Relaxed structures from a DFT study of an O vacancy holding one H in amorphous In-Ga oxide (In:Ga = 1:5)

They can include metastable forms and reference structures, such as a clean host or a free molecule. Learned potentials proposed many of the starting structures, and made any amorphous part.

A periodic cell (Ga60HIn12O107, charge +1), relaxed in r2SCAN:
180
Lattice="12.9607 0 0 0 12.9607 0 0 0 12.9607" pbc="T T T"
O 4.926 11.807 0.111
O 12.886 2.284 0.235
Ga 5.48 0.977 0.307
O 3.3 4.989 0.255
Ga 11.962 3.908 0.411
O 10.605 9.839 0.545
Ga 4.536 6.309 0.764
O 5.233 2.906 0.937
O 7.856 10.789 0.918
Ga 3.123 12.266 0.873
O 0.561 4.972 0.987
O 10.808 6.803 1.01
Ga 8.599 12.654 1.002
O 7.891 7.332 1.131
O 3.461 7.752 1.111
Ga 9.35 2.963 1.245
Ga 11.57 11.803 1.158
O 7.88 4.064 1.346
O 1.024 7.97 1.308
O 5.595 9.373 1.314
O 2.333 2.661 1.544
In 12.066 8.566 1.468
O 2.625 10.525 1.598
Ga 6.13 11.204 1.554
O 4.282 0.574 1.704
O 6.85 0.042 1.806
Ga 0.586 1.516 1.818
O 1.651 12.914 1.905
O 8.953 1.371 1.962
O 10.744 4.059 1.987
O 5.821 5.704 1.97
O 12.669 10.563 1.961
O 12.02 0.434 2.208
O 9.95 11.805 2.2
Ga 6.162 3.886 2.26
Ga 1.563 4.175 2.28
Ga 4.067 9.515 2.287
In 9.29 9.781 2.297
Ga 3.739 2.109 2.549
Ga 10.294 5.842 2.479
Ga 2.061 7.346 2.73
Ga 1.192 11.286 2.677
Ga 7.259 7.178 2.879
O 2.559 5.537 3.022
O 4.939 11.13 3.033
O 0.381 2.972 3.102
O 10.908 8.562 3.226
Ga 7.507 1.039 3.303
O 7.723 9.023 3.362
O 4.497 3.574 3.474
O 8.773 6.143 3.553
O 3.349 8.47 3.577
O 6.898 2.793 3.651
O 11.631 5.797 3.74
In 10.752 0.138 3.805
O 3.418 1.11 4.13
O 0.794 7.535 4.079
O 5.986 7.224 4.248
Ga 4.579 12.521 4.213
In 11.798 3.691 4.261
O 8.862 0.651 4.451
Ga 3.685 4.988 4.464
Ga 11.82 7.512 4.52
O 0.858 11.304 4.473
O 6.243 0.259 4.689
O 9.853 3.843 5.009
Ga 7.154 9.418 5.078
O 10.838 11.417 5.124
O 11.405 1.619 5.204
Ga 4.173 8.189 5.223
Ga 6.059 3.09 5.296
Ga 9.46 5.594 5.28
Ga 12.398 10.514 5.462
Ga 3.127 2.14 5.644
O 2.547 3.894 5.556
O 5.422 4.849 5.588
O 3.458 6.473 5.587
O 3.74 11.77 5.627
O 5.411 9.486 5.683
O 7.946 10.938 5.7
Ga 6.677 6.579 5.807
Ga 1.408 7.827 5.818
O 10.658 6.836 5.944
O 12.533 8.722 5.893
In 9.239 1.976 6.005
O 7.922 8.018 6.023
O 12.767 3.802 6.177
In 1.846 12.162 6.235
Ga 7.035 12.487 6.23
O 2.765 8.92 6.318
O 4.819 2.212 6.407
O 8.016 5.502 6.471
O 7.392 2.794 6.594
Ga 9.618 11.484 6.582
O 2.052 1.204 6.746
O 0.688 6.416 6.784
Ga 12.04 2.272 6.86
Ga 1.339 4.656 6.933
O 8.61 0.094 7.012
O 0.142 11.24 7.006
Ga 4.454 5.58 7.169
O 5.56 7.053 7.222
In 4.316 10.508 7.237
O 9.971 9.668 7.301
Ga 8.777 8.334 7.583
O 5.833 12.1 7.615
O 10.389 2.476 7.665
Ga 7.513 4.247 7.727
In 11.811 7.077 7.673
O 12.838 1.092 7.981
O 2.937 5.172 8.049
O 2.521 11.196 8.144
O 10.79 11.844 8.083
Ga 5.03 2.586 8.227
O 5.712 4.343 8.292
Ga 1.585 1.76 8.518
Ga 0.912 10.446 8.483
O 0.998 3.625 8.569
O 9.785 7.188 8.655
O 7.468 9.062 8.712
O 12.496 9.041 8.79
Ga 10.933 10.165 8.808
Ga 5.95 7.905 8.86
O 4.688 9.33 8.908
O 3.362 2.454 8.954
O 8.828 4.356 9.015
Ga 12.006 12.832 9
Ga 6.113 12.724 9.325
O 6.117 1.637 9.373
Ga 9.989 2.862 9.406
O 12.552 6.191 9.434
H 1.981 8.521 9.373
Ga 2.772 4.149 9.602
O 7.006 6.478 9.658
Ga 8.79 6.084 9.765
O 4.523 6.936 9.816
O 0.054 11.446 9.842
Ga 3.466 8.425 9.999
O 7.704 11.969 10.01
O 1.56 0.843 10.087
Ga 12.776 4.447 10.105
O 10.831 0.506 10.222
O 11.598 3.076 10.2
O 8.676 1.878 10.261
Ga 7.847 10.053 10.254
O 9.921 10.386 10.322
O 4.556 12.282 10.29
In 0.23 7.927 10.547
Ga 5.59 5.556 10.593
Ga 9.06 0.08 10.703
O 4.226 4.278 10.805
Ga 3.126 0.48 10.865
Ga 7.029 2.428 10.909
O 1.501 4.345 10.973
O 6.215 9.899 11.216
O 6.783 4.189 11.364
O 9.195 5.858 11.548
O 11.352 7.979 11.514
O 8.448 8.716 11.517
Ga 4.67 10.833 11.483
O 3.502 9.371 11.616
Ga 0.707 11.429 11.627
O 1.776 7.112 11.72
Ga 10.135 9.326 11.822
O 12.119 5.13 11.908
O 0.765 9.601 11.927
In 11.463 1.306 12.014
O 3.986 1.618 12.047
O 2.403 12.128 12.079
O 6.884 1.107 12.151
Ga 10.821 6.361 12.187
O 5.789 6.593 12.312
Ga 4.04 3.419 12.484
Ga 1.579 5.438 12.465
O 12.356 12.336 12.539
O 9.605 12.889 12.463
O 10.342 2.969 12.678
In 6.817 8.637 12.8
In 7.589 5.527 12.898
Ga 2.163 8.631 12.857

A periodic cell (Ga60HIn12O107, charge +1), relaxed in HSE06:
180
Lattice="12.9607 0 0 0 12.9607 0 0 0 12.9607" pbc="T T T"
O 4.916 11.812 0.118
O 12.851 2.257 0.242
O 3.297 4.973 0.23
Ga 5.477 0.999 0.302
Ga 11.945 3.892 0.375
O 10.617 9.832 0.571
Ga 4.521 6.29 0.767
O 5.24 2.912 0.893
O 0.556 4.95 0.945
Ga 3.116 12.275 0.882
O 10.817 6.828 1.011
O 7.87 10.827 0.973
Ga 8.605 12.661 1.021
O 7.858 7.305 1.127
O 3.461 7.746 1.089
Ga 9.338 2.969 1.231
Ga 11.596 11.795 1.207
O 7.86 4.052 1.333
O 1.028 7.982 1.314
O 5.6 9.396 1.306
In 12.077 8.57 1.492
O 2.296 2.649 1.576
O 2.64 10.551 1.634
Ga 6.132 11.229 1.55
O 4.269 0.592 1.684
O 6.839 0.076 1.798
Ga 0.574 1.522 1.828
O 10.729 4.081 1.933
O 1.646 12.921 1.919
O 8.952 1.379 1.956
O 5.789 5.678 1.962
O 12.692 10.556 1.992
O 12.032 0.423 2.247
Ga 6.131 3.873 2.244
O 9.971 11.813 2.218
Ga 1.533 4.181 2.267
Ga 4.08 9.534 2.287
In 9.307 9.806 2.313
Ga 10.325 5.843 2.467
Ga 3.701 2.088 2.562
Ga 2.065 7.352 2.729
Ga 1.208 11.298 2.701
Ga 7.309 7.184 2.89
O 2.533 5.535 3.013
O 4.956 11.141 3.036
O 0.343 2.995 3.092
O 10.921 8.568 3.235
Ga 7.508 1.048 3.299
O 4.465 3.565 3.435
O 7.769 9.018 3.377
O 8.812 6.148 3.545
O 6.863 2.783 3.64
O 3.374 8.457 3.554
O 11.648 5.792 3.736
In 10.76 0.142 3.832
O 3.434 1.092 4.144
O 0.798 7.546 4.078
O 6.035 7.216 4.238
Ga 4.601 12.512 4.234
In 11.811 3.701 4.29
O 8.874 0.677 4.438
Ga 3.677 4.971 4.439
Ga 11.826 7.511 4.519
O 0.875 11.31 4.494
O 6.264 0.24 4.699
O 9.871 3.846 5.006
Ga 7.168 9.406 5.084
O 10.852 11.424 5.141
O 11.407 1.622 5.218
Ga 4.166 8.183 5.211
Ga 6.071 3.087 5.3
Ga 9.474 5.595 5.27
Ga 12.413 10.527 5.476
O 2.553 3.882 5.552
O 5.42 4.831 5.562
O 3.486 6.458 5.557
O 3.751 11.757 5.637
Ga 3.134 2.131 5.652
O 5.417 9.461 5.676
O 7.956 10.924 5.714
Ga 6.687 6.585 5.809
Ga 1.392 7.837 5.817
O 10.683 6.821 5.942
O 12.537 8.731 5.89
In 9.247 1.977 6
O 7.926 8.021 6.054
O 12.774 3.795 6.185
In 1.866 12.151 6.249
Ga 7.05 12.471 6.239
O 2.769 8.902 6.298
O 4.829 2.203 6.398
O 8.019 5.49 6.439
O 7.409 2.794 6.581
Ga 9.632 11.479 6.595
O 2.055 1.189 6.744
O 0.684 6.419 6.775
Ga 12.033 2.275 6.873
Ga 1.346 4.661 6.925
O 8.628 0.087 6.994
O 0.156 11.253 7.014
Ga 4.459 5.562 7.131
O 5.569 7.029 7.222
In 4.33 10.496 7.229
O 9.97 9.674 7.33
Ga 8.774 8.346 7.612
O 5.847 12.084 7.621
O 10.377 2.477 7.658
Ga 7.516 4.251 7.707
In 11.811 7.077 7.672
O 12.836 1.106 7.998
O 2.944 5.188 8.027
O 2.528 11.161 8.131
O 10.807 11.844 8.099
Ga 5.034 2.583 8.215
O 5.719 4.331 8.256
Ga 1.593 1.769 8.51
Ga 0.906 10.466 8.499
O 1.011 3.634 8.554
O 9.779 7.172 8.649
O 7.471 9.047 8.751
O 12.5 9.058 8.803
Ga 10.935 10.172 8.831
O 3.363 2.484 8.917
Ga 5.947 7.893 8.854
O 4.694 9.32 8.885
O 8.816 4.361 9.005
Ga 12.004 12.849 9.019
Ga 6.104 12.713 9.331
O 6.104 1.626 9.364
Ga 9.978 2.874 9.397
O 12.553 6.214 9.425
H 1.975 8.518 9.373
Ga 2.766 4.164 9.573
O 7 6.47 9.656
Ga 8.783 6.077 9.767
O 4.528 6.955 9.83
O 0.061 11.466 9.859
Ga 3.47 8.443 9.986
O 7.697 11.966 10.023
O 1.594 0.837 10.06
Ga 12.764 4.469 10.093
O 10.827 0.512 10.244
O 8.664 1.885 10.24
O 11.585 3.112 10.158
Ga 7.841 10.053 10.284
O 9.917 10.372 10.337
O 4.554 12.267 10.301
Ga 5.585 5.569 10.595
In 0.215 7.933 10.552
Ga 9.04 0.098 10.706
O 4.22 4.293 10.778
Ga 3.127 0.465 10.876
Ga 7.018 2.427 10.893
O 1.491 4.365 10.942
O 6.206 9.888 11.235
O 6.768 4.185 11.356
O 11.335 7.983 11.504
Ga 4.671 10.829 11.504
O 9.175 5.879 11.557
O 8.438 8.757 11.575
O 3.489 9.379 11.607
Ga 0.7 11.421 11.646
O 1.747 7.106 11.718
Ga 10.136 9.336 11.849
O 12.079 5.127 11.895
O 0.768 9.595 11.924
O 3.98 1.624 12.03
O 6.863 1.107 12.124
In 11.422 1.253 12.064
O 2.384 12.139 12.097
Ga 10.806 6.375 12.193
O 5.783 6.582 12.317
Ga 4.064 3.424 12.445
Ga 1.587 5.426 12.446
O 9.579 12.896 12.462
O 12.339 12.308 12.566
O 10.327 2.937 12.664
Ga 2.161 8.607 12.843
In 6.783 8.601 12.802
In 7.573 5.509 12.899

A periodic cell (Ga60HIn12O107, net moment 1 μB), relaxed in r2SCAN:
180
Lattice="12.9607 0 0 0 12.9607 0 0 0 12.9607" pbc="T T T"
O 4.918 11.776 0.107
O 12.894 2.272 0.246
Ga 5.476 0.946 0.319
O 3.27 4.982 0.259
Ga 11.961 3.883 0.452
O 10.592 9.84 0.529
Ga 4.515 6.292 0.765
O 7.868 10.787 0.905
Ga 3.12 12.247 0.872
O 5.205 2.877 0.971
O 0.546 4.956 1.04
O 10.822 6.768 1.002
Ga 8.603 12.645 0.994
O 7.898 7.313 1.129
O 3.465 7.756 1.106
Ga 11.57 11.815 1.158
Ga 9.354 2.952 1.26
O 7.877 4.042 1.344
O 5.604 9.347 1.294
O 1.027 7.977 1.363
In 12.059 8.564 1.419
O 2.355 2.671 1.53
Ga 6.144 11.178 1.533
O 2.635 10.532 1.636
O 4.285 0.538 1.734
O 6.85 0.033 1.796
Ga 0.589 1.51 1.825
O 1.647 12.911 1.893
O 8.951 1.358 1.961
O 10.747 4.037 2.022
O 5.81 5.681 1.952
O 12.662 10.562 1.956
O 12.022 0.435 2.224
O 9.954 11.801 2.207
Ga 6.162 3.881 2.262
Ga 1.587 4.171 2.304
Ga 4.078 9.492 2.278
In 9.297 9.775 2.287
Ga 3.765 2.117 2.534
Ga 10.322 5.844 2.489
Ga 1.181 11.288 2.684
Ga 2.042 7.351 2.786
Ga 7.285 7.176 2.882
O 2.577 5.548 3.035
O 4.99 11.093 3.026
O 0.413 2.956 3.124
O 10.898 8.526 3.188
Ga 7.518 1.036 3.294
O 7.728 9.023 3.355
O 4.503 3.58 3.498
O 6.909 2.793 3.645
O 8.791 6.132 3.551
O 3.354 8.469 3.588
O 11.656 5.798 3.748
In 10.767 0.119 3.826
O 3.421 1.134 4.119
O 0.796 7.526 4.143
Ga 4.593 12.532 4.145
O 6.006 7.201 4.225
In 11.814 3.695 4.269
O 8.873 0.657 4.451
Ga 3.71 5.023 4.478
Ga 11.812 7.531 4.524
O 0.836 11.369 4.475
O 6.245 0.282 4.666
O 9.866 3.843 5.018
Ga 7.136 9.414 5.068
O 11.423 1.622 5.207
O 10.857 11.427 5.162
Ga 6.06 3.085 5.287
Ga 9.463 5.595 5.285
Ga 4.109 8.229 5.27
O 3.755 11.742 5.53
Ga 3.128 2.193 5.616
O 2.552 3.945 5.557
O 5.43 4.845 5.601
O 3.491 6.491 5.625
Ga 12.436 10.573 5.552
O 5.403 9.464 5.716
O 7.927 10.951 5.656
Ga 6.665 6.573 5.801
O 10.661 6.835 5.945
Ga 1.324 7.899 5.901
O 12.498 8.767 5.883
In 9.257 1.978 6.006
O 7.908 8.014 6.01
O 12.774 3.812 6.189
In 1.893 12.242 6.182
Ga 7.044 12.505 6.204
O 2.719 8.971 6.345
O 4.816 2.213 6.399
O 8.012 5.492 6.464
O 7.395 2.779 6.586
Ga 9.601 11.465 6.589
O 1.996 1.296 6.688
O 0.671 6.439 6.843
Ga 12.068 2.264 6.863
O 8.618 0.089 7.009
Ga 1.336 4.68 6.954
O 0.274 11.241 7.069
Ga 4.459 5.578 7.19
O 5.587 7.029 7.25
In 4.339 10.578 7.242
O 9.873 9.681 7.315
Ga 8.726 8.315 7.593
O 5.86 12.124 7.607
O 10.409 2.475 7.663
Ga 7.515 4.236 7.719
In 11.748 7.037 7.732
O 12.843 1.085 7.998
O 2.944 5.158 8.072
O 2.693 11.566 8.096
O 10.831 11.798 8.053
Ga 5.037 2.571 8.221
O 5.719 4.325 8.3
Ga 1.597 1.743 8.51
Ga 1.209 10.543 8.549
O 1.001 3.614 8.581
O 9.708 7.135 8.636
O 7.423 9.055 8.723
O 12.261 8.857 8.811
Ga 10.922 10.119 8.797
O 3.372 2.437 8.944
Ga 5.926 7.893 8.888
O 4.615 9.296 8.884
O 8.821 4.311 9.02
Ga 12.039 12.776 8.985
Ga 6.116 12.718 9.334
O 6.122 1.629 9.376
Ga 9.993 2.819 9.407
H 1.995 8.048 9.363
O 12.49 6.113 9.478
Ga 2.779 4.122 9.62
O 7.004 6.457 9.687
Ga 8.774 6.036 9.779
O 4.547 6.897 9.837
O 0.084 11.435 9.852
Ga 3.418 8.345 9.971
O 7.695 11.952 10.02
O 1.564 0.873 10.109
Ga 12.786 4.393 10.116
O 10.842 0.465 10.197
O 11.595 3.024 10.234
O 8.686 1.838 10.269
Ga 7.841 10.037 10.26
O 9.892 10.391 10.323
O 4.573 12.267 10.312
In 0.222 7.947 10.493
Ga 5.598 5.515 10.604
Ga 9.087 0.029 10.695
O 4.234 4.232 10.83
Ga 3.125 0.451 10.863
Ga 7.042 2.405 10.914
O 1.51 4.292 10.998
O 6.195 9.863 11.207
O 6.809 4.167 11.367
O 8.443 8.688 11.512
Ga 4.639 10.787 11.476
O 9.218 5.821 11.554
O 11.375 7.966 11.565
O 3.46 9.328 11.579
Ga 0.696 11.399 11.636
O 1.686 7.08 11.769
Ga 10.133 9.305 11.806
O 12.147 5.081 11.941
In 11.484 1.315 11.973
O 0.735 9.58 11.978
O 3.966 1.583 12.077
O 2.407 12.092 12.075
O 6.876 1.097 12.163
Ga 10.851 6.328 12.175
O 5.787 6.563 12.321
Ga 3.984 3.386 12.517
Ga 1.515 5.407 12.481
O 12.364 12.346 12.545
O 9.617 12.882 12.463
O 10.351 2.953 12.7
In 6.8 8.584 12.777
In 7.601 5.509 12.902
Ga 2.138 8.586 12.861

A periodic cell (Ga60HIn12O107, net moment 1 μB), relaxed in HSE06:
180
Lattice="12.9607 0 0 0 12.9607 0 0 0 12.9607" pbc="T T T"
O 4.907 11.777 0.109
O 3.264 4.963 0.233
Ga 5.469 0.963 0.312
O 12.859 2.248 0.253
Ga 11.944 3.869 0.427
O 10.601 9.824 0.551
Ga 4.495 6.276 0.763
O 5.196 2.875 0.938
Ga 3.112 12.252 0.879
O 0.54 4.937 1.004
O 10.838 6.793 1.006
O 7.886 10.832 0.957
Ga 8.61 12.66 1.008
O 7.865 7.288 1.123
O 3.472 7.762 1.075
Ga 11.605 11.83 1.202
Ga 9.342 2.958 1.251
O 7.854 4.025 1.338
O 5.617 9.369 1.287
O 1.033 7.988 1.373
In 12.072 8.574 1.444
Ga 6.147 11.203 1.526
O 2.313 2.657 1.568
O 4.271 0.55 1.711
O 2.647 10.554 1.669
O 6.838 0.068 1.788
Ga 0.585 1.52 1.836
O 5.774 5.648 1.926
O 1.641 12.917 1.901
O 8.95 1.366 1.96
O 10.732 4.057 1.979
O 12.684 10.565 1.977
Ga 6.128 3.867 2.249
O 9.983 11.817 2.219
O 12.04 0.433 2.27
Ga 1.558 4.179 2.297
Ga 4.091 9.503 2.269
In 9.322 9.811 2.299
Ga 3.736 2.102 2.536
Ga 10.36 5.846 2.481
Ga 1.196 11.301 2.707
Ga 2.037 7.36 2.795
Ga 7.357 7.199 2.896
O 2.551 5.551 3.026
O 5.004 11.106 3.02
O 0.376 2.982 3.119
O 10.913 8.539 3.197
Ga 7.518 1.044 3.292
O 7.783 9.031 3.371
O 4.47 3.575 3.463
O 8.84 6.143 3.545
O 6.873 2.784 3.638
O 3.378 8.456 3.564
O 11.675 5.798 3.752
In 10.775 0.125 3.853
O 3.445 1.12 4.128
O 6.067 7.188 4.203
O 0.797 7.537 4.152
Ga 4.617 12.525 4.16
In 11.827 3.708 4.3
O 8.885 0.684 4.441
Ga 3.702 5.011 4.454
Ga 11.815 7.538 4.53
O 0.853 11.382 4.495
O 6.269 0.262 4.675
O 9.885 3.85 5.019
Ga 7.149 9.403 5.074
O 11.421 1.626 5.223
O 10.878 11.438 5.182
Ga 6.075 3.085 5.294
Ga 9.478 5.599 5.28
Ga 4.087 8.236 5.264
O 3.772 11.726 5.529
Ga 3.139 2.189 5.617
O 2.56 3.939 5.556
O 5.429 4.831 5.575
O 3.522 6.484 5.595
Ga 12.459 10.592 5.576
O 5.407 9.441 5.706
O 7.936 10.939 5.667
Ga 6.67 6.575 5.796
Ga 1.3 7.91 5.912
O 12.497 8.785 5.878
In 9.269 1.982 6.003
O 10.683 6.824 5.95
O 7.907 8.015 6.036
O 12.784 3.802 6.198
In 1.923 12.237 6.189
Ga 7.065 12.493 6.21
O 2.709 8.961 6.331
O 4.828 2.207 6.389
O 8.014 5.482 6.434
O 7.415 2.782 6.576
Ga 9.617 11.457 6.601
O 2.002 1.286 6.677
O 0.66 6.441 6.84
Ga 12.065 2.265 6.876
O 8.642 0.082 6.992
Ga 1.34 4.687 6.951
O 0.315 11.244 7.084
Ga 4.463 5.562 7.155
O 5.596 7.004 7.247
In 4.365 10.581 7.235
O 9.857 9.687 7.345
Ga 8.716 8.32 7.62
O 5.885 12.112 7.613
O 10.404 2.481 7.66
Ga 7.52 4.242 7.704
In 11.738 7.025 7.746
O 12.843 1.092 8.009
O 2.949 5.174 8.052
O 2.733 11.577 8.082
O 10.86 11.781 8.06
Ga 5.041 2.57 8.21
O 5.726 4.314 8.264
Ga 1.607 1.748 8.497
O 1.009 3.619 8.569
O 9.69 7.112 8.632
Ga 1.254 10.573 8.578
O 12.23 8.83 8.822
O 7.418 9.039 8.758
Ga 10.92 10.111 8.816
O 3.372 2.467 8.907
Ga 5.917 7.882 8.879
O 4.609 9.283 8.851
O 8.81 4.311 9.018
Ga 12.043 12.78 8.998
Ga 6.109 12.711 9.343
O 6.112 1.62 9.367
Ga 9.986 2.825 9.402
H 1.989 7.99 9.361
O 12.484 6.11 9.473
Ga 2.766 4.134 9.592
O 6.995 6.444 9.682
Ga 8.761 6.026 9.79
O 4.551 6.921 9.851
Ga 3.407 8.36 9.949
O 0.097 11.456 9.868
O 7.688 11.948 10.032
O 1.596 0.871 10.082
Ga 12.77 4.396 10.114
O 10.835 0.458 10.207
O 11.584 3.03 10.217
O 8.675 1.839 10.252
Ga 7.832 10.034 10.287
O 9.885 10.37 10.335
O 4.571 12.256 10.321
In 0.203 7.946 10.494
Ga 5.591 5.529 10.604
Ga 9.071 0.042 10.698
O 4.225 4.251 10.8
Ga 3.125 0.437 10.873
Ga 7.034 2.404 10.9
O 1.498 4.303 10.974
O 6.181 9.853 11.221
O 6.785 4.16 11.367
O 11.348 7.96 11.545
Ga 4.635 10.783 11.489
O 9.189 5.838 11.572
O 8.424 8.725 11.565
O 3.438 9.338 11.559
Ga 0.686 11.391 11.652
O 1.649 7.072 11.771
Ga 10.128 9.305 11.829
O 12.103 5.072 11.932
In 11.452 1.287 11.993
O 0.728 9.572 11.98
O 6.852 1.096 12.138
O 3.962 1.592 12.058
O 2.389 12.101 12.09
Ga 10.833 6.336 12.186
O 5.778 6.554 12.321
Ga 4.014 3.394 12.473
Ga 1.521 5.392 12.464
O 9.595 12.899 12.46
O 12.349 12.333 12.564
O 10.334 2.927 12.693
In 6.759 8.546 12.773
Ga 2.13 8.565 12.846
In 7.573 5.489 12.913

A periodic cell (Ga60HIn12O107, charge -1), relaxed in r2SCAN:
180
Lattice="12.9607 0 0 0 12.9607 0 0 0 12.9607" pbc="T T T"
In 7.456 5.492 0.002
O 4.926 11.739 0.13
O 12.91 2.235 0.249
O 3.49 4.859 0.196
Ga 5.498 0.853 0.347
Ga 11.982 3.845 0.448
O 10.589 9.808 0.485
Ga 4.502 6.301 0.806
O 7.861 10.736 0.865
Ga 3.093 12.22 0.908
Ga 8.572 12.648 0.949
O 0.613 4.895 0.988
O 10.811 6.751 0.974
O 5.279 2.753 1.098
O 7.898 7.336 1.116
O 3.46 7.751 1.133
Ga 11.565 11.846 1.154
Ga 9.38 2.935 1.261
O 5.601 9.305 1.325
O 7.944 4.062 1.399
O 1.045 8.046 1.431
In 12.072 8.561 1.353
O 2.301 2.635 1.643
Ga 6.154 11.13 1.552
O 4.257 0.494 1.737
O 2.627 10.537 1.701
O 5.887 5.627 1.824
O 6.856 12.929 1.839
O 8.91 1.347 1.937
Ga 0.607 1.508 1.852
O 1.619 12.887 1.931
O 10.774 4.027 2.007
O 12.616 10.57 1.978
O 12.001 0.454 2.24
O 9.939 11.803 2.193
Ga 6.229 3.852 2.304
Ga 4.074 9.489 2.309
In 9.336 9.775 2.261
Ga 1.554 4.156 2.362
Ga 3.845 2.177 2.45
Ga 10.343 5.834 2.469
Ga 1.143 11.273 2.717
Ga 2.026 7.367 2.826
Ga 7.356 7.232 2.885
O 2.591 5.56 2.99
O 5.021 11.073 3.046
O 10.905 8.494 3.145
O 0.351 2.963 3.152
Ga 7.539 1.019 3.299
O 7.761 9.069 3.36
O 4.56 3.647 3.486
O 8.82 6.147 3.537
O 3.344 8.476 3.622
O 6.957 2.782 3.692
O 11.654 5.792 3.753
In 10.797 0.075 3.861
O 3.511 1.217 4.076
Ga 4.6 12.58 4.07
O 6.036 7.16 4.155
O 0.791 7.486 4.194
In 11.791 3.694 4.301
Ga 3.732 5.061 4.447
O 8.895 0.64 4.459
Ga 11.804 7.536 4.516
O 0.77 11.425 4.504
O 6.265 0.28 4.654
O 9.841 3.842 5.006
Ga 7.126 9.448 5.061
O 10.894 11.403 5.207
O 11.413 1.603 5.265
Ga 6.067 3.092 5.301
Ga 9.446 5.597 5.271
Ga 4.05 8.281 5.333
O 3.675 11.771 5.393
O 2.539 3.982 5.488
Ga 3.145 2.241 5.569
O 5.452 4.866 5.587
O 3.51 6.508 5.608
O 5.386 9.505 5.685
Ga 12.477 10.573 5.668
O 7.942 10.961 5.679
Ga 6.642 6.576 5.771
O 10.638 6.83 5.945
O 12.463 8.759 5.887
In 9.292 1.978 6.012
Ga 1.271 7.899 5.959
O 7.879 8.023 5.984
O 12.751 3.811 6.207
In 1.851 12.332 6.156
Ga 7.126 12.563 6.178
O 4.811 2.233 6.403
O 2.667 8.973 6.394
O 8.002 5.498 6.458
O 1.941 1.401 6.611
O 7.414 2.752 6.591
Ga 9.631 11.433 6.618
Ga 12.083 2.261 6.92
Ga 1.327 4.673 6.931
O 0.631 6.421 6.872
O 8.703 0.086 7.025
In 4.38 10.813 7.135
Ga 4.468 5.581 7.169
O 5.564 7.07 7.223
O 0.455 11.111 7.155
O 9.843 9.651 7.336
Ga 8.679 8.294 7.583
O 5.912 12.269 7.565
O 10.407 2.554 7.688
Ga 7.504 4.227 7.702
In 11.679 6.953 7.758
O 12.871 1.03 7.997
O 2.932 5.145 8.008
O 10.956 11.709 8.014
O 2.798 11.918 8.02
Ga 5.06 2.578 8.235
O 5.711 4.328 8.213
Ga 1.641 1.706 8.494
O 1.009 3.575 8.557
O 9.578 7.069 8.636
O 7.394 9.076 8.695
Ga 1.58 10.624 8.667
Ga 5.781 8.096 8.799
O 12.199 8.718 8.841
O 4.646 9.592 8.768
Ga 10.968 10.038 8.781
O 3.401 2.438 8.961
Ga 12.13 12.683 9
O 8.687 4.286 9.121
Ga 6.126 12.719 9.341
O 6.149 1.635 9.415
Ga 9.954 2.832 9.436
O 12.325 5.967 9.472
H 1.817 7.628 9.505
Ga 2.719 4.123 9.558
O 6.821 6.517 9.721
O 4.322 7.303 9.72
Ga 3.075 8.866 9.672
Ga 8.593 6.061 9.816
O 0.234 11.422 9.866
O 7.723 11.937 9.982
O 1.604 0.929 10.142
O 10.888 0.363 10.181
O 11.589 2.914 10.233
Ga 12.736 4.324 10.171
Ga 7.845 10.027 10.236
O 8.717 1.788 10.331
O 9.918 10.379 10.296
O 4.598 12.29 10.341
In 0.245 7.755 10.482
Ga 5.25 5.986 10.581
O 4.207 4.483 10.654
Ga 9.151 12.907 10.689
Ga 3.176 0.527 10.897
Ga 7.062 2.261 11.013
O 1.486 4.264 10.974
O 6.204 9.873 11.197
O 11.352 7.877 11.526
O 8.454 8.666 11.463
O 3.396 9.392 11.546
Ga 4.634 10.782 11.48
O 9.061 5.778 11.585
Ga 0.742 11.347 11.669
O 6.456 3.855 11.754
Ga 10.162 9.261 11.755
In 11.527 1.281 11.94
O 12.017 4.997 11.932
O 1.651 6.973 11.927
O 4.18 1.674 11.992
O 0.698 9.53 12.032
O 2.42 12.163 12.108
O 6.961 0.908 12.237
Ga 10.75 6.266 12.156
Ga 4.573 3.496 12.287
O 5.721 6.655 12.308
Ga 1.726 5.259 12.505
O 12.4 12.324 12.549
O 9.665 12.802 12.463
O 10.359 2.87 12.706
Ga 2.142 8.537 12.841
In 6.853 8.661 12.792
